Relaxed structures from a DFT study of these cases:
- an In vacancy near the interface of amorphous HfO2 on amorphous In3GaZn2O8
- an In vacancy with added H near the interface of amorphous HfO2 on amorphous In3GaZn2O8

They can include metastable forms and reference structures, such as a clean host or a free molecule. Learned potentials proposed many of the starting structures, and made any amorphous part.

A periodic cell (Ga10HHf40In29O160Zn20, charge +3, net moment 1 μB), relaxed in r2SCAN:
260
Lattice="11 0 0 0 11 0 0 0 26.6804" pbc="T T T"
O 4.342 5.721 0.329
In 1.715 9.227 0.251
O 5.063 10.995 0.497
Ga 0.821 4.069 0.741
O 3.466 8.243 0.728
O 10.5 5.385 0.925
In 9.614 1.814 0.955
Zn 5.064 1.868 1.051
O 0.395 7.776 1.135
O 6.981 5.276 1.43
Zn 6.885 7.358 1.407
O 7.393 9.637 1.473
O 8.833 7.325 1.565
In 9.577 9.386 1.79
In 1.887 0.945 1.906
O 0.567 2.591 1.912
In 4.861 9.492 1.944
O 0.665 10.222 1.874
O 1.931 5.043 1.977
In 3.647 6.496 2.111
Zn 7.185 0.408 2.225
In 8.865 5.256 2.331
O 3.559 2.152 2.376
Ga 0.713 6.437 2.409
O 9.192 0.404 2.508
O 6.39 2.253 2.512
Zn 5.901 4.103 2.468
O 9.112 3.188 2.774
O 5.386 7.598 2.776
O 3.116 10.412 2.89
Zn 2.995 3.778 3.244
O 2.095 7.32 3.32
O 4.574 5.004 3.496
O 5.776 10.691 3.546
In 1.502 9.251 3.627
O 10.489 5.901 3.68
Zn 4.232 0.858 3.784
Zn 7.731 2.348 3.946
O 10.226 9.07 3.882
In 10.949 3.365 3.965
O 7.873 5.637 4.229
O 0.619 1.279 4.292
In 9.923 0.085 4.547
In 5.769 6.568 4.66
In 9.251 7.365 4.709
O 1.823 3.894 4.755
O 7.995 0.65 5.019
O 7.285 8.056 5.037
In 6.618 9.931 5.325
O 3.501 1.422 5.442
O 7.003 3.054 5.644
O 9.748 3.637 5.651
O 3.817 6.93 5.67
O 1.836 9.447 5.668
Ga 8.074 4.6 5.782
In 2.548 5.279 6.095
In 1.522 1.189 6.19
O 6.28 5.407 6.338
O 4.705 9.75 6.342
Ga 3.295 8.529 6.384
O 10.65 0.023 6.584
O 10.035 7.933 6.575
Zn 5.349 3.593 6.663
Ga 4.253 0.485 6.836
In 7.576 1.443 6.993
Zn 0.43 9.201 7.036
O 0.914 5.499 7.345
O 7.303 10.384 7.284
O 3.748 4.251 7.435
O 8.77 5.359 7.434
O 5.513 1.665 7.454
In 10.51 3.941 7.666
O 2.729 0.369 7.859
O 0.81 2.252 7.933
Ga 9.333 7.05 7.966
O 8.993 2.38 8.137
Zn 6.799 5.948 8.078
O 2.55 8.204 8.083
O 4.981 7.37 8.546
In 10.297 0.651 8.563
Zn 1.558 6.605 8.776
O 7.705 7.509 8.788
O 0.49 9.762 8.999
In 6.975 9.51 9.092
O 6.217 4.455 9.161
Zn 5.357 1.252 9.431
Zn 2.1 1.942 9.362
O 10.599 7.108 9.403
In 2.698 9.868 9.391
In 4.141 4.444 9.501
O 8.934 10.127 9.723
O 4.866 10.328 9.68
O 7.192 1.406 9.8
O 9.968 4.306 9.811
O 4.85 7.194 9.751
O 3.952 2.429 9.874
In 7.927 3.451 9.858
O 2.653 5.773 10.129
Ga 10.283 8.91 10.204
O 10.399 1.202 10.54
O 2.371 0.412 10.76
Ga 9.803 5.952 10.814
O 1.649 3.012 11.139
O 6.567 9.072 11.141
In 8.443 0.652 11.264
O 8.032 5.354 11.308
O 9.2 7.761 11.382
In 10.631 3.056 11.632
In 7.125 7.16 11.64
H 3.721 7.998 11.587
O 3.285 8.874 11.568
Ga 5.063 10.072 11.614
Zn 0.766 0.361 11.787
O 8.531 2.743 11.838
In 3.564 1.956 11.935
O 0.105 9.484 11.882
In 2.075 4.913 11.976
O 4.04 4.1 12.054
O 5.43 0.865 12.231
O 10.938 5.348 12.156
O 5.272 6.826 12.584
In 1.499 8.359 12.93
Zn 8.084 4.224 12.998
O 10.842 1.433 13.127
O 8.179 10.661 13.057
Ga 4.946 5.145 13.233
In 9.289 8.865 13.204
O 2.217 6.471 13.458
O 2.66 0.994 13.575
O 5.14 9.811 13.584
O 6.395 4.195 13.81
O 1.207 3.885 13.885
O 7.704 7.632 13.875
O 10.745 7.621 13.994
Zn 5.802 8.023 14.088
Hf 6.319 0.449 14.214
O 9.352 4.589 14.389
Hf 0.132 5.646 14.371
Zn 3.411 10.402 14.431
Hf 1.203 2.031 14.639
Zn 9.766 0.682 14.69
O 2.336 8.773 14.777
O 4.29 5.306 14.99
O 5.262 1.988 15.085
O 0.428 10.821 15.307
O 8.008 0.593 15.385
Zn 8.284 6.754 15.536
Hf 3.126 6.95 15.459
O 10.461 2.349 15.664
O 4.883 7.966 15.746
Hf 5.819 3.981 15.787
O 1.505 5.827 15.959
O 5.729 10.727 16.05
O 2.455 2.414 16.191
O 9.992 5.982 16.272
O 3.053 10.792 16.326
O 7.531 2.957 16.426
Hf 9.376 3.855 16.358
O 6.883 5.587 16.375
Hf 1.334 9.74 16.686
Hf 4.301 1.279 16.815
O 7.633 8.06 16.961
Hf 5.781 9.037 17.216
Hf 7.802 1.033 17.343
O 4.601 3.471 17.323
O 2.487 7.83 17.336
O 10.787 8.325 17.382
O 0.129 4.117 17.593
O 9.465 10.763 17.645
Hf 0.638 6.458 17.723
Hf 2.037 3.356 17.892
O 5.924 1.322 18.227
O 8.668 4.75 18.166
O 9.227 2.168 18.268
Hf 6.954 6.191 18.321
Hf 9.026 8.872 18.309
O 5.306 7.438 18.449
O 4.468 9.939 18.535
O 7.203 10.101 18.499
O 1.267 10.7 18.469
O 3.353 1.904 18.652
O 2.169 5.195 18.751
O 0.895 2.171 19.115
Hf 10.485 0.584 19.245
O 6.096 4.771 19.25
Hf 5.227 2.999 19.43
O 8.34 7.221 19.43
Hf 3.557 8.187 19.4
Hf 10.132 3.68 19.481
O 10.645 5.857 19.496
O 1.446 7.718 19.736
O 9.994 9.529 19.975
Hf 2.497 0.686 20.079
Hf 5.9 10.727 20.065
O 6.815 2.397 20.468
O 4.506 1.063 20.703
O 9.838 1.954 20.717
O 8.694 4.484 20.674
Hf 1.522 5.793 20.677
O 3.616 6.606 20.66
O 2.697 9.708 20.721
O 5.077 9.07 20.915
O 0.637 0.19 21.004
O 4.301 3.722 21.107
O 0.493 4.002 21.06
Hf 9.26 6.339 21.137
Hf 0.673 9.084 21.206
O 7.337 10.672 21.393
O 2.294 1.94 21.7
O 0.07 6.972 21.867
Hf 7.489 3.457 21.968
Hf 0.318 2.126 22.115
O 8.005 7.612 22.065
Hf 4.398 5.506 22.233
O 6.412 5.19 22.355
O 2.257 5.646 22.547
Hf 4.141 2.16 22.647
Hf 3.892 9.132 22.602
Hf 8.194 9.522 22.671
O 1.946 8.556 22.81
O 10.21 9.398 22.79
O 8.857 5.355 23.045
O 4.175 0.038 23.097
O 6.182 2.352 23.225
O 8.887 2.607 23.267
O 4.803 7.367 23.268
O 4.027 4.053 23.612
O 0.596 0.666 23.721
O 0.431 3.25 23.822
Hf 7.254 6.572 23.794
Hf 1.338 6.866 23.848
O 7.273 8.627 24.266
O 8.606 10.912 24.256
O 3.206 1.842 24.549
Hf 9.706 4.207 24.545
Hf 7.509 1.7 24.672
Hf 10.494 10.245 24.7
O 3.74 9.19 24.847
O 6.124 0.176 24.902
O 10.925 5.896 24.913
O 5.75 5.781 24.985
O 2.793 6.297 25.058
Hf 4.119 0.117 25.245
O 0.572 8.492 25.237
Hf 1.162 1.896 25.268
O 8.033 3.498 25.486
O 8.409 6.228 25.471
Hf 3.852 4.296 25.593
Hf 4.482 7.367 25.59
Hf 7.266 9.881 26.069
O 10.831 0.567 26.198
O 10.585 3.121 26.2
O 9.277 9.142 26.219
O 5.296 3.123 26.315
O 2.167 3.487 26.297
Zn 6.746 4.67 26.302
Hf 10.016 7.103 26.361
O 2.373 0.29 26.485
O 7.911 0.949 26.646
O 6.03 8.275 26.558

A periodic cell (Ga10HHf40In29O160Zn20, charge +1, net moment 1 μB), relaxed in r2SCAN:
260
Lattice="11 0 0 0 11 0 0 0 26.6804" pbc="T T T"
In 1.722 9.232 0.243
O 4.352 5.732 0.331
O 5.068 0.011 0.495
Ga 0.832 4.079 0.74
O 3.473 8.251 0.725
O 10.507 5.394 0.924
In 9.622 1.823 0.963
Zn 5.093 1.879 1.061
O 0.402 7.786 1.132
O 6.997 5.284 1.438
Zn 6.896 7.365 1.411
O 7.395 9.656 1.479
O 8.842 7.338 1.571
In 9.585 9.396 1.792
In 1.906 0.952 1.886
O 0.585 2.597 1.914
In 4.88 9.499 1.933
O 0.675 10.233 1.862
O 1.943 5.058 1.966
In 3.66 6.508 2.114
Zn 7.204 0.42 2.264
In 8.883 5.26 2.341
O 3.575 2.163 2.373
Ga 0.727 6.448 2.408
O 9.205 0.408 2.518
O 6.41 2.263 2.537
Zn 5.926 4.112 2.488
O 9.123 3.189 2.774
O 5.397 7.608 2.777
O 3.128 10.421 2.863
Zn 3.016 3.791 3.243
O 2.106 7.342 3.306
O 4.59 5.02 3.486
O 5.776 10.697 3.549
In 1.512 9.272 3.622
O 10.502 5.918 3.674
Zn 4.228 0.859 3.788
O 10.24 9.076 3.874
Zn 7.744 2.38 3.995
In 10.973 3.344 3.973
O 7.887 5.631 4.233
O 0.615 1.265 4.303
In 9.916 0.075 4.573
O 1.839 3.93 4.735
In 5.782 6.577 4.672
In 9.271 7.369 4.71
O 7.993 0.661 5.033
O 7.309 8.078 4.987
In 6.618 9.936 5.327
O 3.475 1.379 5.44
O 9.762 3.626 5.633
O 3.817 6.934 5.648
O 1.872 9.488 5.647
O 7.022 3.07 5.702
Ga 8.089 4.612 5.806
In 2.567 5.273 6.12
In 1.516 1.096 6.205
O 6.319 5.468 6.358
Ga 3.307 8.521 6.395
O 4.715 9.736 6.354
O 10.096 7.907 6.558
O 10.654 10.962 6.593
Ga 4.249 0.474 6.842
Zn 5.437 3.657 6.873
In 7.554 1.427 7.039
Zn 0.507 9.149 7.081
O 7.281 10.366 7.281
O 8.821 5.33 7.43
O 0.917 5.484 7.351
O 5.491 1.656 7.457
O 3.761 4.323 7.494
In 10.531 3.91 7.659
O 2.733 0.341 7.871
O 0.819 2.218 7.925
Ga 9.395 7.015 7.948
O 2.424 8.236 8.024
O 9.027 2.346 8.119
Zn 6.795 5.969 8.133
In 10.29 0.613 8.573
Zn 1.55 6.596 8.795
O 7.799 7.493 8.766
O 6.247 4.27 8.949
O 5.116 7.743 8.863
In 6.86 9.425 9.046
O 0.468 9.769 9.039
Zn 2.109 1.985 9.366
O 10.613 7.101 9.418
In 2.686 9.858 9.418
Zn 5.322 1.325 9.451
In 4.18 4.596 9.553
O 7.176 1.416 9.749
O 5.347 6.753 9.728
O 8.876 10.108 9.684
O 4.819 10.409 9.709
In 7.957 3.433 9.829
O 9.98 4.293 9.807
O 3.936 2.532 9.879
O 2.615 5.846 10.187
Ga 10.221 8.901 10.195
O 10.356 1.187 10.549
O 2.347 0.443 10.761
Ga 9.769 5.942 10.807
O 1.614 3.022 11.145
O 6.569 9.132 11.148
In 8.381 0.625 11.225
O 7.975 5.327 11.232
O 9.124 7.734 11.348
In 6.999 7.138 11.409
H 3.627 7.968 11.427
O 3.216 8.854 11.493
Ga 5.059 10.112 11.607
In 10.603 3.037 11.652
Zn 0.734 0.351 11.777
O 8.506 2.733 11.831
In 3.541 1.984 11.936
O 0.047 9.476 11.878
O 4.012 4.138 12.045
In 2.03 4.923 11.981
O 5.42 0.896 12.237
O 10.884 5.343 12.164
O 5.273 6.823 12.579
In 1.464 8.354 12.917
Zn 8.06 4.247 12.968
O 8.129 10.666 13.027
O 10.832 1.419 13.139
Ga 4.931 5.157 13.237
In 9.214 8.839 13.16
O 2.198 6.477 13.467
O 2.636 1.028 13.582
O 5.091 9.821 13.567
O 6.357 4.139 13.756
O 1.173 3.893 13.88
O 7.683 7.645 13.899
O 10.716 7.626 13.965
Zn 5.803 8.033 14.038
Hf 6.316 0.413 14.221
O 9.273 4.665 14.389
Hf 0.102 5.654 14.382
Zn 3.369 10.431 14.431
Zn 9.756 0.713 14.701
Hf 1.168 2.048 14.671
O 2.308 8.786 14.768
O 4.297 5.302 14.998
O 5.231 1.945 15.068
O 8.023 0.459 15.388
Hf 3.121 6.952 15.446
O 0.446 10.892 15.355
Zn 8.3 6.738 15.491
O 10.406 2.416 15.65
Hf 5.834 3.928 15.742
O 4.888 7.96 15.71
O 1.522 5.81 15.96
O 5.733 10.705 16.072
O 2.447 2.422 16.205
O 10.033 6.008 16.24
O 7.511 2.849 16.35
O 6.967 5.487 16.334
O 3.05 10.789 16.342
Hf 9.281 3.923 16.399
Hf 1.327 9.747 16.696
Hf 4.32 1.256 16.83
O 7.657 7.979 16.985
Hf 5.813 8.952 17.213
Hf 7.808 0.983 17.327
O 4.67 3.423 17.309
O 2.494 7.826 17.329
O 10.798 8.314 17.39
O 0.105 4.115 17.599
O 9.485 10.716 17.646
Hf 0.625 6.438 17.707
Hf 1.99 3.34 17.905
O 8.626 4.675 18.189
O 5.938 1.29 18.26
O 9.221 2.095 18.276
Hf 7.083 6.038 18.319
Hf 9.028 8.838 18.32
O 5.312 7.399 18.425
O 4.491 9.91 18.526
O 7.218 10.062 18.491
O 1.27 10.686 18.488
O 3.351 1.912 18.66
O 2.17 5.176 18.753
O 0.878 2.15 19.125
Hf 10.468 0.576 19.248
O 5.984 4.826 19.309
Hf 5.231 3.019 19.421
Hf 10.031 3.695 19.441
Hf 3.594 8.157 19.371
O 10.662 5.878 19.516
O 8.337 7.214 19.465
O 1.468 7.721 19.747
O 9.999 9.505 19.991
Hf 5.896 10.717 20.034
Hf 2.492 0.686 20.077
O 6.818 2.432 20.475
O 4.509 1.05 20.706
O 9.807 1.958 20.721
O 8.683 4.525 20.718
Hf 1.515 5.785 20.663
O 3.618 6.597 20.665
O 2.711 9.714 20.726
O 5.088 9.057 20.912
O 0.631 0.196 21.011
O 0.465 4.005 21.048
O 4.293 3.704 21.126
Hf 9.277 6.366 21.141
Hf 0.692 9.085 21.195
O 7.337 10.672 21.373
O 2.293 1.942 21.701
O 0.087 6.988 21.891
Hf 7.48 3.472 21.976
Hf 0.309 2.154 22.082
O 8.009 7.629 22.084
Hf 4.399 5.5 22.215
O 6.412 5.199 22.381
O 2.257 5.64 22.547
Hf 4.141 2.159 22.638
Hf 3.9 9.135 22.584
Hf 8.194 9.54 22.667
O 1.955 8.567 22.819
O 10.208 9.41 22.795
O 4.187 0.037 23.1
O 8.864 5.387 23.078
O 6.182 2.358 23.238
O 8.882 2.624 23.277
O 4.8 7.369 23.273
O 4.032 4.058 23.619
O 0.594 0.677 23.719
O 0.426 3.259 23.815
Hf 7.258 6.59 23.799
Hf 1.343 6.87 23.833
O 7.268 8.651 24.271
O 8.607 10.931 24.257
O 3.205 1.843 24.544
Hf 9.713 4.218 24.544
Hf 7.512 1.718 24.68
Hf 10.497 10.258 24.691
O 6.13 0.191 24.908
O 10.931 5.909 24.918
O 3.743 9.2 24.854
O 5.757 5.793 24.996
O 2.798 6.306 25.061
Hf 4.124 0.125 25.239
O 0.571 8.505 25.237
Hf 1.162 1.907 25.254
O 8.043 3.514 25.499
O 8.402 6.261 25.493
Hf 3.862 4.308 25.593
Hf 4.485 7.377 25.584
Hf 7.27 9.897 26.074
O 10.834 0.583 26.197
O 10.595 3.132 26.204
O 9.28 9.158 26.224
O 5.307 3.132 26.317
O 2.176 3.495 26.291
Zn 6.755 4.689 26.308
Hf 10.022 7.116 26.361
O 2.377 0.297 26.478
O 6.032 8.29 26.568
O 7.917 0.965 26.652

A periodic cell (Ga10HHf40In29O160Zn20, charge +2), relaxed in r2SCAN:
260
Lattice="11 0 0 0 11 0 0 0 26.6804" pbc="T T T"
In 1.714 9.237 0.246
O 4.343 5.734 0.331
O 5.055 0.013 0.507
Ga 0.826 4.078 0.738
O 3.463 8.255 0.73
O 10.503 5.395 0.927
In 9.619 1.826 0.954
Zn 5.062 1.882 1.054
O 0.395 7.787 1.137
O 6.985 5.292 1.434
Zn 6.892 7.376 1.406
O 7.395 9.646 1.474
O 8.839 7.337 1.587
In 9.582 9.395 1.79
In 1.886 0.951 1.906
O 0.569 2.603 1.916
In 4.862 9.501 1.941
O 0.669 10.227 1.88
O 1.931 5.049 1.98
In 3.646 6.508 2.108
Zn 7.189 0.429 2.213
In 8.867 5.259 2.335
O 3.556 2.161 2.376
Ga 0.715 6.445 2.406
O 9.195 0.411 2.504
O 6.384 2.265 2.532
Zn 5.899 4.114 2.456
O 9.107 3.191 2.778
O 5.386 7.608 2.771
O 3.116 10.419 2.9
Zn 2.998 3.788 3.246
O 2.096 7.329 3.316
O 4.574 5.015 3.483
O 5.779 10.703 3.539
In 1.507 9.257 3.639
O 10.497 5.904 3.679
Zn 4.24 0.871 3.779
O 10.235 9.083 3.891
Zn 7.718 2.377 3.976
In 10.955 3.38 3.963
O 7.881 5.636 4.237
O 0.619 1.286 4.286
In 9.916 0.104 4.537
In 5.775 6.571 4.645
In 9.248 7.37 4.692
O 1.838 3.885 4.769
O 7.991 0.664 5.024
O 7.286 8.072 5.003
In 6.618 9.941 5.316
O 3.49 1.403 5.436
O 9.758 3.653 5.642
O 7.019 3.067 5.694
O 3.829 6.92 5.667
O 1.831 9.392 5.692
Ga 8.072 4.62 5.815
In 2.587 5.26 6.113
In 1.521 1.208 6.184
O 6.285 5.443 6.332
O 4.706 9.745 6.335
Ga 3.313 8.51 6.405
O 10.652 0.031 6.573
O 9.992 7.928 6.576
Ga 4.247 0.479 6.833
Zn 5.412 3.631 6.816
In 7.574 1.433 7.017
Zn 0.384 9.202 7.007
O 0.929 5.507 7.325
O 7.295 10.373 7.278
O 5.504 1.652 7.454
O 3.756 4.282 7.507
O 8.773 5.335 7.455
In 10.521 3.953 7.651
O 2.721 0.363 7.853
O 0.824 2.264 7.923
Ga 9.268 7.037 7.956
O 9.027 2.37 8.119
Zn 6.603 6.048 8.097
O 2.639 8.173 8.126
In 10.312 0.648 8.559
Zn 1.513 6.646 8.739
O 7.654 7.516 8.78
O 4.987 7.262 8.914
O 6.229 4.358 9.015
O 0.498 9.735 8.972
In 6.914 9.504 9.084
Zn 2.113 1.953 9.347
Zn 5.364 1.275 9.437
O 10.56 7.112 9.375
In 2.71 9.873 9.396
In 4.173 4.464 9.575
O 8.92 10.121 9.695
O 4.864 10.364 9.678
O 7.207 1.419 9.751
In 7.955 3.474 9.803
O 9.997 4.307 9.802
O 3.954 2.44 9.882
O 4.604 6.749 10.019
O 2.578 5.812 10.133
Ga 10.271 8.915 10.188
O 10.409 1.192 10.536
O 2.356 0.437 10.747
Ga 9.802 5.953 10.799
O 1.649 3.049 11.111
O 6.532 9.053 11.125
In 8.434 0.664 11.231
O 8.017 5.361 11.254
O 9.206 7.769 11.379
H 3.697 8.015 11.387
O 3.271 8.889 11.508
In 10.631 3.054 11.625
Ga 5.056 10.074 11.611
In 7.143 7.175 11.651
Zn 0.771 0.367 11.808
O 8.532 2.757 11.795
In 3.564 1.955 11.936
O 0.118 9.487 11.861
O 4.036 4.139 12
In 2.051 4.912 12.025
O 5.423 0.861 12.218
O 10.921 5.359 12.153
O 5.312 6.814 12.61
In 1.517 8.362 12.918
Zn 8.086 4.227 12.971
O 8.143 10.655 12.997
O 10.832 1.444 13.13
Ga 4.952 5.136 13.228
In 9.305 8.898 13.196
O 2.236 6.481 13.457
O 2.628 1.01 13.56
O 5.116 9.812 13.583
O 6.373 4.112 13.736
O 1.196 3.897 13.871
O 7.715 7.667 13.859
O 10.76 7.643 13.976
Zn 5.81 8.037 14.085
Hf 6.327 0.412 14.225
O 9.295 4.668 14.381
Hf 0.114 5.662 14.389
Zn 3.391 10.433 14.441
Zn 9.775 0.728 14.723
Hf 1.183 2.049 14.676
O 2.345 8.779 14.77
O 4.309 5.288 14.981
O 5.231 1.936 15.053
O 0.461 10.882 15.331
O 8.037 0.448 15.374
Zn 8.308 6.745 15.491
Hf 3.138 6.946 15.457
O 10.428 2.422 15.648
Hf 5.849 3.918 15.736
O 4.904 7.944 15.736
O 1.529 5.81 15.954
O 5.75 10.709 16.076
O 2.458 2.431 16.199
O 10.04 6.014 16.23
O 7.526 2.839 16.327
O 6.98 5.486 16.316
O 3.056 10.796 16.338
Hf 9.289 3.928 16.403
Hf 1.337 9.743 16.7
Hf 4.332 1.257 16.837
O 7.668 7.988 16.964
Hf 5.823 8.962 17.234
Hf 7.815 0.978 17.323
O 4.695 3.414 17.299
O 2.499 7.828 17.323
O 10.808 8.315 17.385
O 0.107 4.118 17.595
O 9.491 10.716 17.636
Hf 0.636 6.441 17.715
Hf 1.988 3.34 17.906
O 8.628 4.676 18.18
O 5.95 1.29 18.261
O 9.224 2.098 18.267
Hf 7.085 6.039 18.314
Hf 9.038 8.837 18.317
O 5.326 7.405 18.435
O 4.495 9.919 18.527
O 7.227 10.059 18.496
O 1.275 10.687 18.48
O 3.358 1.916 18.656
O 2.175 5.175 18.748
O 0.881 2.149 19.119
Hf 10.472 0.576 19.247
O 5.99 4.826 19.3
Hf 5.238 3.02 19.426
Hf 10.032 3.696 19.443
Hf 3.603 8.161 19.387
O 10.665 5.879 19.511
O 8.339 7.214 19.456
O 1.474 7.719 19.74
O 10.005 9.506 19.983
Hf 5.902 10.723 20.043
Hf 2.497 0.688 20.077
O 6.821 2.432 20.478
O 4.511 1.051 20.707
O 9.811 1.958 20.714
O 8.681 4.526 20.712
Hf 1.518 5.784 20.665
O 3.62 6.594 20.665
O 2.711 9.715 20.725
O 5.086 9.061 20.913
O 0.634 0.196 21.006
O 0.466 4.004 21.043
O 4.298 3.705 21.126
Hf 9.276 6.366 21.14
Hf 0.695 9.084 21.195
O 7.342 10.677 21.377
O 2.293 1.942 21.7
O 0.088 6.987 21.885
Hf 7.481 3.474 21.981
Hf 0.31 2.151 22.084
O 8.008 7.628 22.08
Hf 4.399 5.5 22.221
O 6.411 5.2 22.381
O 2.255 5.64 22.547
Hf 4.141 2.159 22.642
Hf 3.898 9.138 22.591
Hf 8.196 9.538 22.667
O 1.954 8.566 22.818
O 10.209 9.411 22.792
O 4.186 0.039 23.104
O 8.861 5.384 23.075
O 6.182 2.357 23.24
O 8.883 2.621 23.276
O 4.799 7.372 23.275
O 4.029 4.056 23.619
O 0.594 0.676 23.719
O 0.427 3.258 23.814
Hf 7.255 6.589 23.798
Hf 1.34 6.871 23.834
O 7.269 8.648 24.269
O 8.604 10.927 24.263
O 3.203 1.842 24.55
Hf 9.712 4.214 24.541
Hf 7.509 1.715 24.681
Hf 10.498 10.257 24.69
O 6.125 0.19 24.917
O 10.927 5.908 24.917
O 3.736 9.199 24.855
O 5.751 5.793 24.994
O 2.794 6.303 25.06
Hf 4.119 0.123 25.246
O 0.569 8.502 25.238
Hf 1.162 1.905 25.256
O 8.043 3.509 25.5
O 8.397 6.26 25.496
Hf 3.856 4.309 25.593
Hf 4.479 7.377 25.584
Hf 7.27 9.888 26.068
O 10.831 0.58 26.198
O 10.593 3.132 26.201
O 9.28 9.152 26.224
O 5.303 3.141 26.325
O 2.172 3.496 26.294
Zn 6.756 4.691 26.301
Hf 10.02 7.114 26.359
O 2.372 0.298 26.489
O 6.026 8.291 26.562
O 7.908 0.962 26.661
